Relaxed crystal structures

ZnAlGeN3 (C222), relaxed in r2SCAN:
{"group": "C222", "cell": {"a": 4.439, "b": 13.126, "c": 4.521}, "sites": [["Al", "2a", 0, 0, 0], ["Al", "2c", 0.5, 0, 0.5], ["Zn", "4g", 0, 0.3334, 0], ["Ge", "4h", 0, 0.1646, 0.5], ["N", "8l", 0.2366, 0.0795, 0.2596], ["N", "4k", 0.25, 0.25, 0.7212]]}

ZnAlGeN3 (I-42d), relaxed in r2SCAN:
{"group": "I-42d", "cell": {"a": 4.488, "c": 26.208}, "sites": [["Al", "4a", 0, 0, 0], ["Al", "4b", 0, 0, 0.5], ["Ge", "8c", 0, 0, 0.167], ["Zn", "8c", 0, 0, 0.3318], ["N", "8d", 0.2251, 0.25, 0.125], ["N", "16e", 0.2337, 0.7301, 0.0394]]}

Ga2AlN3 (P3m1), relaxed in r2SCAN:
{"group": "P3m1", "cell": {"a": 3.15, "c": 15.441}, "sites": [["Al", "1a", 0, 0, 0], ["N", "1a", 0, 0, 0.1227], ["Al", "1b", "1/3", "2/3", 0.1621], ["N", "1b", "1/3", "2/3", 0.2841], ["Ga", "1c", "2/3", "1/3", 0.3277], ["N", "1c", "2/3", "1/3", 0.4537], ["Ga", "1a", 0, 0, 0.4964], ["N", "1a", 0, 0, 0.6225], ["Ga", "1b", "1/3", "2/3", 0.6653], ["N", "1b", "1/3", "2/3", 0.7914], ["Ga", "1c", "2/3", "1/3", 0.8345], ["N", "1c", "2/3", "1/3", 0.9613]]}

Ga2AlN3 (P3m1), relaxed in r2SCAN:
{"group": "P3m1", "cell": {"a": 3.15, "c": 30.886}, "sites": [["Al", "1a", 0, 0, 0], ["N", "1a", 0, 0, 0.0613], ["Al", "1b", "1/3", "2/3", 0.0812], ["N", "1b", "1/3", "2/3", 0.1425], ["Al", "1c", "2/3", "1/3", 0.1624], ["N", "1c", "2/3", "1/3", 0.2237], ["Al", "1a", 0, 0, 0.2434], ["N", "1a", 0, 0, 0.3044], ["Ga", "1b", "1/3", "2/3", 0.3262], ["N", "1b", "1/3", "2/3", 0.3892], ["Ga", "1c", "2/3", "1/3", 0.4106], ["N", "1c", "2/3", "1/3", 0.4736], ["Ga", "1a", 0, 0, 0.495], ["N", "1a", 0, 0, 0.558], ["Ga", "1b", "1/3", "2/3", 0.5794], ["N", "1b", "1/3", "2/3", 0.6424], ["Ga", "1c", "2/3", "1/3", 0.6638], ["N", "1c", "2/3", "1/3", 0.7269], ["Ga", "1a", 0, 0, 0.7483], ["N", "1a", 0, 0, 0.8113], ["Ga", "1b", "1/3", "2/3", 0.8327], ["N", "1b", "1/3", "2/3", 0.8957], ["Ga", "1c", "2/3", "1/3", 0.9173], ["N", "1c", "2/3", "1/3", 0.9807]]}

Ga2AlN3 (P3m1), relaxed in r2SCAN:
{"group": "P3m1", "cell": {"a": 3.15, "c": 61.774}, "sites": [["Al", "1a", 0, 0, 0], ["N", "1a", 0, 0, 0.0307], ["Al", "1b", "1/3", "2/3", 0.0406], ["N", "1b", "1/3", "2/3", 0.0713], ["Al", "1c", "2/3", "1/3", 0.0812], ["N", "1c", "2/3", "1/3", 0.1118], ["Al", "1a", 0, 0, 0.1218], ["N", "1a", 0, 0, 0.1524], ["Al", "1b", "1/3", "2/3", 0.1624], ["N", "1b", "1/3", "2/3", 0.193], ["Al", "1c", "2/3", "1/3", 0.203], ["N", "1c", "2/3", "1/3", 0.2336], ["Al", "1a", 0, 0, 0.2435], ["N", "1a", 0, 0, 0.2742], ["Al", "1b", "1/3", "2/3", 0.2841], ["N", "1b", "1/3", "2/3", 0.3145], ["Ga", "1c", "2/3", "1/3", 0.3254], ["N", "1c", "2/3", "1/3", 0.3569], ["Ga", "1a", 0, 0, 0.3676], ["N", "1a", 0, 0, 0.3991], ["Ga", "1b", "1/3", "2/3", 0.4098], ["N", "1b", "1/3", "2/3", 0.4413], ["Ga", "1c", "2/3", "1/3", 0.452], ["N", "1c", "2/3", "1/3", 0.4835], ["Ga", "1a", 0, 0, 0.4942], ["N", "1a", 0, 0, 0.5257], ["Ga", "1b", "1/3", "2/3", 0.5364], ["N", "1b", "1/3", "2/3", 0.568], ["Ga", "1c", "2/3", "1/3", 0.5787], ["N", "1c", "2/3", "1/3", 0.6102], ["Ga", "1a", 0, 0, 0.6209], ["N", "1a", 0, 0, 0.6524], ["Ga", "1b", "1/3", "2/3", 0.6631], ["N", "1b", "1/3", "2/3", 0.6946], ["Ga", "1c", "2/3", "1/3", 0.7053], ["N", "1c", "2/3", "1/3", 0.7368], ["Ga", "1a", 0, 0, 0.7475], ["N", "1a", 0, 0, 0.779], ["Ga", "1b", "1/3", "2/3", 0.7897], ["N", "1b", "1/3", "2/3", 0.8212], ["Ga", "1c", "2/3", "1/3", 0.8319], ["N", "1c", "2/3", "1/3", 0.8634], ["Ga", "1a", 0, 0, 0.8741], ["N", "1a", 0, 0, 0.9056], ["Ga", "1b", "1/3", "2/3", 0.9163], ["N", "1b", "1/3", "2/3", 0.9478], ["Ga", "1c", "2/3", "1/3", 0.9586], ["N", "1c", "2/3", "1/3", 0.9903]]}

Ga2AlN3 (P3m1), relaxed in r2SCAN:
{"group": "P3m1", "cell": {"a": 3.15, "c": 46.33}, "sites": [["Al", "1a", 0, 0, 0], ["N", "1a", 0, 0, 0.0409], ["Al", "1b", "1/3", "2/3", 0.0541], ["N", "1b", "1/3", "2/3", 0.095], ["Al", "1c", "2/3", "1/3", 0.1083], ["N", "1c", "2/3", "1/3", 0.1491], ["Al", "1a", 0, 0, 0.1624], ["N", "1a", 0, 0, 0.2032], ["Al", "1b", "1/3", "2/3", 0.2165], ["N", "1b", "1/3", "2/3", 0.2574], ["Al", "1c", "2/3", "1/3", 0.2705], ["N", "1c", "2/3", "1/3", 0.3112], ["Ga", "1a", 0, 0, 0.3257], ["N", "1a", 0, 0, 0.3677], ["Ga", "1b", "1/3", "2/3", 0.3819], ["N", "1b", "1/3", "2/3", 0.4239], ["Ga", "1c", "2/3", "1/3", 0.4382], ["N", "1c", "2/3", "1/3", 0.4802], ["Ga", "1a", 0, 0, 0.4945], ["N", "1a", 0, 0, 0.5365], ["Ga", "1b", "1/3", "2/3", 0.5508], ["N", "1b", "1/3", "2/3", 0.5928], ["Ga", "1c", "2/3", "1/3", 0.607], ["N", "1c", "2/3", "1/3", 0.649], ["Ga", "1a", 0, 0, 0.6633], ["N", "1a", 0, 0, 0.7053], ["Ga", "1b", "1/3", "2/3", 0.7196], ["N", "1b", "1/3", "2/3", 0.7616], ["Ga", "1c", "2/3", "1/3", 0.7759], ["N", "1c", "2/3", "1/3", 0.8179], ["Ga", "1a", 0, 0, 0.8322], ["N", "1a", 0, 0, 0.8742], ["Ga", "1b", "1/3", "2/3", 0.8885], ["N", "1b", "1/3", "2/3", 0.9305], ["Ga", "1c", "2/3", "1/3", 0.9448], ["N", "1c", "2/3", "1/3", 0.9871]]}
